Relaxed structures from a DFT study of an O vacancy holding one H in amorphous In-Ga-Zn oxide (In:Ga:Zn = 3:2:1)

They can include metastable forms and reference structures, such as a clean host or a free molecule. Learned potentials proposed many of the starting structures, and made any amorphous part.

A periodic cell (Ga24HIn36O101Zn12, charge +1), relaxed in r2SCAN:
174
Lattice="13.0751 0 0 0 13.0751 0 0 0 13.0751" pbc="T T T"
O 6.506 2.957 0.111
In 7.84 7.392 0.384
O 11.702 0.37 0.556
In 8.21 1.862 0.636
In 12.166 2.377 0.624
Zn 2.318 2.82 0.683
Zn 12.642 7.352 0.72
O 1.148 1.191 0.814
O 0.501 3.869 0.941
In 9.358 4.708 0.875
O 4.184 6.043 0.867
O 6.092 8.538 0.954
O 10.792 11.05 1.048
O 0.918 11.657 1.035
In 7.082 12.085 1.094
O 3.425 9.145 1.243
In 5.596 4.421 1.327
O 7.409 5.503 1.295
O 3.633 12.948 1.44
In 12.673 10.081 1.544
Ga 4.568 7.691 1.615
Ga 9.623 9.63 1.672
O 9.125 0.377 1.85
O 11.185 8.43 1.816
H 1.148 8.922 1.807
O 6.608 0.821 2.046
O 3.948 3.078 2.033
Ga 1.874 12.976 2.048
Zn 4.737 1.228 2.254
O 10.836 5.142 2.349
O 8.021 10.751 2.288
O 0.312 6.647 2.366
O 8.602 8.102 2.439
O 8.6 3.166 2.506
In 10.892 12.584 2.532
In 13.005 4.679 2.746
Ga 3.44 10.326 2.71
O 11.981 2.631 2.874
In 6.795 9.089 3.025
O 5.234 10.646 2.996
In 10.296 7.017 3.216
O 5.35 7.528 3.319
O 1.759 1.286 3.406
O 2.372 11.679 3.412
O 5.57 4.627 3.503
In 8.176 1.135 3.592
Zn 10.26 3.699 3.575
In 1.084 8.068 3.577
O 10.216 10.445 3.617
O 1.774 4.167 3.678
Zn 7.567 4.465 3.704
O 13 9.897 3.721
O 12.64 12.846 3.685
Ga 3.615 3.989 3.815
Ga 13.06 1.57 3.9
O 2.929 9.019 3.948
Zn 8.586 11.33 4.187
O 4.671 0.502 4.282
O 8.997 5.668 4.3
O 9.871 0.009 4.38
Ga 5.313 6.221 4.639
Ga 2.962 1.064 4.73
Ga 11.433 9.69 4.727
In 0.804 11.515 4.825
In 5.54 11.65 4.767
O 7.383 2.599 4.87
O 11.284 7.87 4.925
O 7.239 9.957 4.923
O 12.341 4.88 5.016
O 7.297 12.718 5.009
O 3.657 5.559 5.098
O 3.684 2.711 5.22
Zn 1.452 5.14 5.248
O 10.205 2.832 5.284
O 1.203 7.163 5.413
In 5.575 1.939 5.74
O 12.925 1.972 5.707
Ga 3.035 9.373 5.721
O 6.562 6.122 5.94
O 11.997 11.004 6.022
O 2.069 0.101 6.07
Ga 11.772 3.432 6.06
O 4.196 10.861 6.14
Ga 8.622 2.701 6.302
In 8.655 6.356 6.252
O 1.534 10.223 6.328
In 10.609 12.696 6.252
In 12.43 6.627 6.365
O 4.022 8.171 6.641
Ga 8.033 9.761 6.597
O 9.01 8.317 6.879
O 9.161 11.262 6.941
O 8.52 4.342 6.993
O 8.923 1.081 7.134
Zn 0.94 1.248 7.146
O 5.465 0.212 7.154
O 1.212 5.234 7.189
In 3.079 6.345 7.172
In 7.455 12.568 7.288
O 6.275 2.842 7.45
O 10.549 6.275 7.453
Zn 6.443 4.88 7.647
O 6.729 10.549 7.632
In 3.41 12.339 7.554
O 11.666 3.753 7.834
In 0.07 10.076 7.822
In 4.987 9.531 7.936
O 12.763 7.958 7.973
O 4.591 5.302 8.141
O 11.08 13.029 8.259
In 10.536 8.081 8.551
In 9.715 4.635 8.69
In 0.474 4.004 8.768
O 7.767 5.933 8.797
O 0.955 11.851 8.761
O 3.412 0.872 8.854
In 5.386 1.613 8.905
O 0.549 1.824 8.851
O 11.329 10.057 8.865
O 3.596 10.769 8.919
O 2.649 7.329 9.036
Zn 9.886 11.321 8.974
Ga 9.67 1.054 9.07
O 5.618 8.037 9.209
O 8.357 12.709 9.324
O 9.309 2.74 9.538
O 2.473 3.667 9.451
Ga 4.073 4.514 9.697
O 8.82 8.505 9.719
In 12.619 0.166 9.829
Ga 7.304 7.382 9.756
In 0.74 7.319 9.935
Ga 2.074 10.931 9.984
Ga 4.104 7.497 10.142
O 0.901 9.466 10.102
O 5.239 3.22 10.194
O 0.302 5.349 10.309
In 2.339 1.86 10.391
O 11.547 7.755 10.536
O 10.411 4.921 10.564
O 5.898 0.529 10.683
O 10.721 0.802 10.714
O 7.103 10.615 10.898
Ga 7.285 12.448 10.88
O 4.279 5.857 10.99
In 11.984 9.808 11.027
O 9.968 10.798 10.988
Zn 10.613 2.979 11.073
O 1.129 0.431 11.201
Ga 8.606 9.544 11.246
O 7.019 7.868 11.539
O 3.968 8.771 11.462
O 12.367 11.798 11.55
Ga 10.925 6.315 11.552
O 12.514 2.989 11.678
O 2.565 11.152 11.748
Zn 5.437 2.228 11.812
O 3.605 1.587 12.113
Ga 0.38 4.567 12.095
O 1.816 7.147 12.07
In 5.73 9.547 12.135
O 2.287 4.215 12.291
In 10.375 12.439 12.293
Ga 3.071 5.855 12.416
In 3.849 12.639 12.471
O 8.21 12.98 12.463
In 2.138 9.173 12.566
O 12.246 5.852 12.726
O 9.562 6.419 12.81
O 13.037 9.099 12.765
Ga 0.365 12.85 12.773
O 5.546 11.507 12.914
O 9.952 2.911 13.053
O 8.778 9.297 13.059

A periodic cell (Ga24HIn36O101Zn12, charge +1), relaxed in HSE06:
174
Lattice="13.0751 0 0 0 13.0751 0 0 0 13.0751" pbc="T T T"
O 6.485 2.924 0.144
In 7.843 7.393 0.369
O 11.688 0.387 0.552
In 12.142 2.388 0.634
In 8.211 1.876 0.663
Zn 12.606 7.356 0.739
O 1.143 1.216 0.83
Zn 2.238 2.903 0.812
In 9.356 4.727 0.888
O 4.194 6.033 0.872
O 6.091 8.529 0.942
O 0.437 3.893 0.977
O 0.895 11.687 1.035
O 10.796 11.059 1.06
In 7.092 12.09 1.062
O 7.404 5.501 1.245
In 5.603 4.42 1.328
O 3.407 9.117 1.258
O 3.617 12.959 1.446
In 12.672 10.092 1.527
Ga 4.574 7.683 1.609
Ga 9.622 9.63 1.67
O 11.177 8.434 1.834
H 1.145 8.956 1.809
O 9.13 0.404 1.866
O 6.609 0.795 2.048
Ga 1.864 12.981 2.05
O 3.942 3.089 2.051
Zn 4.738 1.23 2.245
O 8.001 10.756 2.265
O 10.811 5.156 2.38
O 0.337 6.653 2.357
O 8.588 8.11 2.429
O 8.59 3.171 2.518
In 10.878 12.584 2.538
Ga 3.416 10.293 2.727
In 12.988 4.709 2.781
O 11.978 2.628 2.883
In 6.785 9.091 3.006
O 5.205 10.616 3.013
In 10.248 7.024 3.236
O 5.351 7.529 3.312
O 1.75 1.27 3.422
O 2.35 11.66 3.4
Zn 10.271 3.638 3.549
O 5.581 4.631 3.494
In 8.155 1.105 3.599
In 1.057 8.081 3.573
O 10.199 10.451 3.605
O 1.778 4.188 3.671
Zn 7.577 4.457 3.737
O 12.981 9.903 3.706
O 12.62 12.848 3.697
Ga 3.614 3.996 3.824
Ga 13.053 1.565 3.907
O 2.899 9.008 3.973
Zn 8.565 11.312 4.174
O 4.671 0.496 4.291
O 8.952 5.715 4.328
O 9.864 0.01 4.385
Ga 5.316 6.218 4.626
Ga 2.966 1.063 4.733
Ga 11.418 9.694 4.705
In 0.789 11.505 4.807
In 5.528 11.641 4.751
O 7.395 2.569 4.879
O 11.257 7.883 4.915
O 7.233 9.936 4.905
O 12.357 4.896 5.022
O 7.285 12.69 4.995
O 3.664 5.564 5.1
O 3.702 2.705 5.206
Zn 1.476 5.18 5.246
O 10.224 2.85 5.298
O 1.153 7.173 5.396
In 5.58 1.934 5.737
O 12.944 1.992 5.702
Ga 3.017 9.386 5.737
O 6.539 6.114 5.946
O 11.982 10.994 6.005
O 2.095 0.101 6.079
Ga 11.796 3.447 6.059
O 4.194 10.866 6.131
In 10.593 12.663 6.242
Ga 8.642 2.695 6.301
In 8.619 6.354 6.29
In 12.404 6.648 6.345
O 1.508 10.234 6.318
Ga 8.014 9.748 6.58
O 3.984 8.189 6.675
O 8.983 8.31 6.894
O 9.144 11.247 6.911
O 8.541 4.329 7.003
O 5.5 0.22 7.148
O 8.91 1.071 7.129
Zn 0.945 1.244 7.136
O 1.281 5.227 7.193
In 3.109 6.341 7.207
In 7.464 12.551 7.279
O 6.253 2.857 7.43
O 10.546 6.29 7.449
In 3.466 12.355 7.536
O 6.71 10.539 7.61
Zn 6.434 4.881 7.657
O 11.725 3.798 7.825
In 0.057 10.07 7.812
O 12.757 7.956 7.961
In 4.978 9.528 7.952
O 4.589 5.3 8.179
O 11.098 13.031 8.223
In 10.532 8.079 8.554
In 9.765 4.631 8.666
O 3.45 0.884 8.816
O 0.57 1.821 8.846
In 0.532 4.005 8.759
O 7.771 5.963 8.76
O 0.919 11.83 8.784
In 5.413 1.639 8.893
O 11.328 10.044 8.853
O 3.582 10.782 8.896
Ga 9.697 1.039 9.048
Zn 9.906 11.313 8.972
O 2.655 7.321 9.06
O 5.607 8.045 9.225
O 8.408 12.675 9.301
O 9.376 2.733 9.501
O 2.487 3.648 9.521
Ga 4.085 4.503 9.731
Ga 7.307 7.394 9.742
O 8.827 8.506 9.724
In 12.626 0.166 9.825
In 0.739 7.309 9.925
Ga 2.063 10.909 9.969
O 0.895 9.446 10.084
O 5.276 3.23 10.195
Ga 4.101 7.492 10.171
O 0.312 5.341 10.296
In 2.372 1.805 10.372
O 11.545 7.761 10.528
O 6.031 0.575 10.605
O 10.369 4.947 10.557
O 10.732 0.773 10.693
O 7.13 10.623 10.919
Ga 7.345 12.449 10.861
O 4.272 5.852 11.014
In 12.005 9.807 11.021
O 9.996 10.781 11.001
Zn 10.596 3.001 11.077
O 1.1 0.462 11.211
Ga 8.626 9.541 11.249
Ga 10.915 6.325 11.544
O 7.03 7.869 11.53
O 3.988 8.783 11.474
O 12.374 11.795 11.556
O 12.474 3.014 11.713
O 2.544 11.126 11.736
Zn 5.482 2.187 11.786
O 3.676 1.473 12.01
Ga 0.363 4.575 12.093
O 1.842 7.154 12.05
In 5.753 9.543 12.129
In 10.396 12.433 12.281
O 2.254 4.227 12.361
Ga 3.064 5.849 12.434
In 3.815 12.58 12.507
O 8.237 12.972 12.468
In 2.144 9.155 12.569
O 12.254 5.881 12.699
O 9.575 6.426 12.826
O 13.046 9.104 12.764
Ga 0.348 12.879 12.779
O 5.544 11.498 12.911
O 9.924 2.933 13.069
O 8.786 9.286 13.058
